Relaxed structures: Cd(0001) on MgO(110) (rock salt structure)

The metal film is strained to fit the substrate, and the learned potential PET-MAD placed it. DFT then relaxed the substrate's upper half and the film's two nearest planes, with the rest of the film rigid.

The interface (40 Cd, 36 Mg and 36 O atoms), relaxed in r2SCAN+rVV10:
112
Lattice="2.9665 4.1952 0 -11.8659 8.3904 0 0 0 29.684" pbc="T T F"
O -2.969 2.1 5.5
O -0.003 2.1 5.5
O -8.902 6.295 5.5
O -5.936 6.295 5.5
O -2.969 6.295 5.5
O -8.902 10.49 5.5
Mg -2.969 4.195 5.569
Mg -0.003 4.195 5.569
Mg 2.964 4.195 5.569
Mg -8.902 8.39 5.569
Mg -5.935 8.39 5.569
Mg -2.969 8.39 5.569
Mg -1.484 2.097 6.87
Mg 1.482 2.097 6.87
O -4.452 4.196 6.916
O -1.485 4.196 6.916
O 1.481 4.196 6.916
Mg -7.417 6.293 6.87
Mg -4.451 6.293 6.87
Mg -1.484 6.293 6.87
O -10.384 8.391 6.916
O -7.418 8.391 6.916
O -4.452 8.391 6.916
Mg -7.417 10.488 6.87
Mg 0 0 8.44
O -2.967 2.098 8.44
O 0 2.098 8.44
Mg -5.933 4.195 8.44
Mg -2.967 4.195 8.44
Mg 0 4.195 8.44
O -8.899 6.293 8.44
O -5.933 6.293 8.44
O -2.967 6.293 8.44
Mg -8.899 8.39 8.44
Mg -5.933 8.39 8.44
O -8.899 10.488 8.44
Mg -1.479 2.108 9.887
Mg 1.487 2.104 9.89
O -4.453 4.191 9.898
O -1.481 4.203 9.898
O 1.49 4.202 9.892
Mg -7.42 6.292 9.89
Mg -4.455 6.287 9.888
Mg -1.484 6.295 9.871
O -10.381 8.396 9.901
O -7.418 8.39 9.899
O -4.456 8.388 9.893
Mg -7.416 10.49 9.891
Mg 0.007 0.022 11.411
O -2.952 2.107 11.407
O 0.011 2.127 11.423
Mg -2.967 4.199 11.43
Mg 0.021 4.21 11.448
O -8.908 6.303 11.426
O -5.943 6.273 11.424
O -2.984 6.291 11.409
Mg -5.939 8.379 11.412
Mg -2.991 8.386 11.449
O -8.891 10.489 11.426
Mg -8.899 8.396 11.46
Mg -1.486 6.3 12.723
Mg -1.475 2.118 12.81
Mg 1.501 2.151 12.81
O -4.452 4.173 12.805
O -1.483 4.227 12.807
O 1.529 4.227 12.804
Mg -7.432 6.263 12.81
Mg -4.461 6.281 12.815
O -10.409 8.415 12.818
O -7.389 8.38 12.813
O -4.497 8.375 12.809
Mg -7.416 10.492 12.813
Cd -6.125 8.341 14.8
Cd -11.67 8.509 14.791
Cd -4.338 3.75 15.156
Cd -1.631 4.692 15.157
Cd -6.593 5.484 15.743
Cd -9.048 7.022 15.663
Cd -8.736 9.866 15.678
Cd -2.093 1.802 15.809
Cd 0.645 3.006 15.762
Cd -3.863 6.622 15.81
Cd -9.825 8.542 18.178
Cd -2.69 3.548 18.275
Cd -4.753 8.181 18.287
Cd -0.038 4.757 18.403
Cd -7.139 9.82 18.45
Cd -9.509 11.479 18.418
Cd -0.328 1.811 18.484
Cd -5.026 5.229 18.453
Cd -2.345 6.483 18.491
Cd -7.416 6.911 18.469
Cd -1.973 2.031 21.185
Cd 0.697 3.29 21.185
Cd -4.346 3.709 21.185
Cd -1.676 4.968 21.185
Cd -6.72 5.387 21.185
Cd -4.05 6.646 21.185
Cd -9.093 7.065 21.185
Cd -6.423 8.324 21.185
Cd -11.466 8.743 21.185
Cd -8.796 10.002 21.185
Cd -0.292 1.891 23.97
Cd -2.665 3.569 23.97
Cd 0.005 4.828 23.97
Cd -5.038 5.247 23.97
Cd -2.369 6.506 23.97
Cd -7.412 6.926 23.97
Cd -4.742 8.184 23.97
Cd -9.785 8.604 23.97
Cd -7.115 9.862 23.97
Cd -9.488 11.54 23.97

The substrate's slab alone (36 Mg and 36 O atoms), relaxed in r2SCAN+rVV10:
72
Lattice="2.9665 4.1952 0 -11.8659 8.3904 0 0 0 29.684" pbc="T T F"
O -2.969 2.1 5.5
O -0.003 2.1 5.5
O -8.902 6.295 5.5
O -5.936 6.295 5.5
O -2.969 6.295 5.5
O -8.902 10.49 5.5
Mg -2.969 4.195 5.569
Mg -0.003 4.195 5.569
Mg 2.964 4.195 5.569
Mg -8.902 8.39 5.569
Mg -5.935 8.39 5.569
Mg -2.969 8.39 5.569
Mg -1.484 2.097 6.87
Mg 1.482 2.097 6.87
O -4.452 4.196 6.916
O -1.485 4.196 6.916
O 1.481 4.196 6.916
Mg -7.417 6.293 6.87
Mg -4.451 6.293 6.87
Mg -1.484 6.293 6.87
O -10.384 8.391 6.916
O -7.418 8.391 6.916
O -4.452 8.391 6.916
Mg -7.417 10.488 6.87
Mg 0 0 8.44
O -2.967 2.098 8.44
O 0 2.098 8.44
Mg -5.933 4.195 8.44
Mg -2.967 4.195 8.44
Mg 0 4.195 8.44
O -8.899 6.293 8.44
O -5.933 6.293 8.44
O -2.967 6.293 8.44
Mg -8.899 8.39 8.44
Mg -5.933 8.39 8.44
O -8.899 10.488 8.44
Mg -1.484 2.098 9.87
Mg 1.482 2.098 9.87
O -4.451 4.195 9.888
O -1.484 4.195 9.888
O 1.482 4.195 9.888
Mg -7.417 6.293 9.871
Mg -4.451 6.293 9.871
Mg -1.484 6.293 9.871
O -10.384 8.39 9.888
O -7.417 8.39 9.888
O -4.451 8.39 9.888
Mg -7.417 10.488 9.87
O -0.002 2.098 11.402
O -5.935 6.293 11.402
O -2.968 6.293 11.402
O -0.002 6.293 11.402
O -8.901 10.488 11.402
O -5.935 10.488 11.402
Mg -2.968 4.195 11.456
Mg -0.002 4.195 11.456
Mg 2.965 4.195 11.456
Mg -8.901 8.39 11.456
Mg -5.935 8.39 11.456
Mg -2.968 8.39 11.456
Mg -1.485 2.098 12.739
Mg 1.481 2.098 12.739
Mg -7.418 6.293 12.739
Mg -4.452 6.293 12.739
Mg -1.485 6.293 12.739
Mg -7.418 10.488 12.739
O -4.452 4.195 12.82
O -1.485 4.195 12.82
O 1.481 4.195 12.82
O -10.385 8.39 12.82
O -7.418 8.39 12.82
O -4.452 8.39 12.82

The strained film alone (40 Cd atoms), relaxed in r2SCAN+rVV10:
40
Lattice="2.9665 4.1952 0 -11.8659 8.3904 0 0 0 29.684" pbc="T T F"
Cd -0.767 1.856 15.097
Cd 1.902 3.115 15.097
Cd -3.141 3.534 15.097
Cd -0.471 4.793 15.097
Cd -5.514 5.212 15.097
Cd -2.844 6.471 15.097
Cd -7.887 6.89 15.097
Cd -5.217 8.149 15.097
Cd -10.26 8.569 15.097
Cd -7.59 9.827 15.097
Cd 0.91 1.699 17.943
Cd -1.464 3.377 17.942
Cd 1.206 4.636 17.942
Cd -3.837 5.055 17.942
Cd -1.167 6.314 17.942
Cd -6.21 6.733 17.942
Cd -3.54 7.992 17.943
Cd -8.583 8.411 17.942
Cd -5.913 9.67 17.942
Cd -8.286 11.348 17.942
Cd -0.767 1.849 20.723
Cd 1.903 3.107 20.723
Cd -3.14 3.527 20.723
Cd -0.47 4.785 20.723
Cd -5.513 5.205 20.723
Cd -2.843 6.463 20.723
Cd -7.886 6.883 20.723
Cd -5.216 8.142 20.723
Cd -10.26 8.561 20.723
Cd -7.59 9.82 20.723
Cd 0.914 1.709 23.509
Cd -1.459 3.387 23.509
Cd 1.211 4.646 23.509
Cd -3.832 5.065 23.509
Cd -1.162 6.324 23.509
Cd -6.205 6.743 23.509
Cd -3.535 8.002 23.509
Cd -8.579 8.421 23.509
Cd -5.909 9.68 23.509
Cd -8.282 11.358 23.509
